Relaxed point defects in Sr2STe (R-3m)

Each is one defect in a periodic cell, named by the atoms that it adds and removes. Nearby atoms may have rearranged, and its site needn't be the most stable one. Unless it was free, the lattice is the bulk crystal's, which may come from another functional.

Rb in place of one Sr atom (RbS23Sr45Te23, charge -1), relaxed in r2SCAN:
92
Lattice="0 2.5936 14.8002 13.4769 -2.5936 7.4001 11.2307 11.6713 0" pbc="T T T"
Te 11.227 11.669 0.009
Sr 2.236 1.296 2.041
Sr 8.977 5.196 2.033
Sr 11.228 9.081 2.041
S 13.617 10.297 3.594
S 6.738 -1.289 3.711
S 4.484 2.592 3.712
S 8.975 2.599 3.702
S 6.716 6.463 3.702
S 11.225 6.484 3.708
Rb 11.227 11.672 5.342
Sr 4.467 -0.014 5.383
Sr 8.977 0.004 5.384
Sr 6.728 3.887 5.387
Sr 11.224 3.893 5.381
Sr 8.979 7.804 5.376
Sr 13.476 7.817 5.368
Sr 17.957 7.784 5.383
Te 6.74 1.293 7.409
Te 11.225 1.299 7.393
Te 15.722 1.294 7.393
Te 4.488 5.197 7.404
Te 8.976 5.177 7.4
Te 13.476 5.209 7.378
Te 17.94 5.172 7.386
Te 15.722 9.078 7.411
Te 20.211 9.083 7.394
Te 2.324 1.345 7.482
Te 11.231 8.988 7.479
Sr 11.233 -1.296 9.44
Sr 8.994 2.587 9.433
Sr 13.476 2.635 9.398
Sr 17.948 2.586 9.431
Sr 6.745 6.488 9.426
Sr 11.222 6.456 9.446
Sr 15.714 6.489 9.426
Sr 20.17 6.462 9.397
Sr 8.988 10.38 9.416
Sr 13.47 10.38 9.421
Sr 17.972 10.371 9.429
Sr 4.52 2.607 9.456
S 13.473 0.166 11
S 22.316 7.696 10.991
S 8.984 -0.004 11.109
S 2.248 3.904 11.117
S 6.755 3.901 11.113
S 11.222 3.898 11.118
S 15.725 3.913 11.105
S 8.973 7.771 11.12
S 13.477 7.765 11.113
S 17.945 7.781 11.102
S 11.227 11.674 11.114
S 15.742 11.667 11.12
Sr 6.747 1.298 12.789
Sr 11.246 1.286 12.779
Sr 15.693 1.289 12.78
Sr 4.493 5.189 12.785
Sr 8.983 5.184 12.793
Sr 13.476 5.185 12.786
Sr 17.966 5.194 12.776
Sr 6.736 9.079 12.777
Sr 11.23 9.076 12.772
Sr 15.714 9.074 12.778
Sr 20.243 9.057 12.771
Sr 13.481 12.966 12.774
Te 4.492 2.594 14.794
Te 8.979 2.597 14.812
Te 13.469 2.602 14.814
Te 6.733 6.49 14.811
Te 11.229 6.488 14.811
Te 15.719 6.484 14.809
Te 20.21 6.481 14.808
Te 8.984 10.37 14.794
Te 13.466 10.37 14.792
Te 17.984 10.358 14.783
Te 22.38 10.423 14.878
Sr 13.473 -0.009 16.818
Sr 6.726 3.889 16.83
Sr 11.22 3.889 16.833
Sr 15.722 3.89 16.831
Sr 13.477 7.794 16.83
Sr 17.971 7.778 16.826
Sr 15.753 11.647 16.796
Sr 20.193 11.687 16.855
S 11.229 1.311 18.521
S 13.467 5.191 18.497
S 17.97 5.182 18.501
S 15.734 9.06 18.5
S 20.196 9.074 18.517
Sr 13.474 2.598 20.181
Sr 15.709 6.476 20.169
Sr 22.452 10.373 20.177
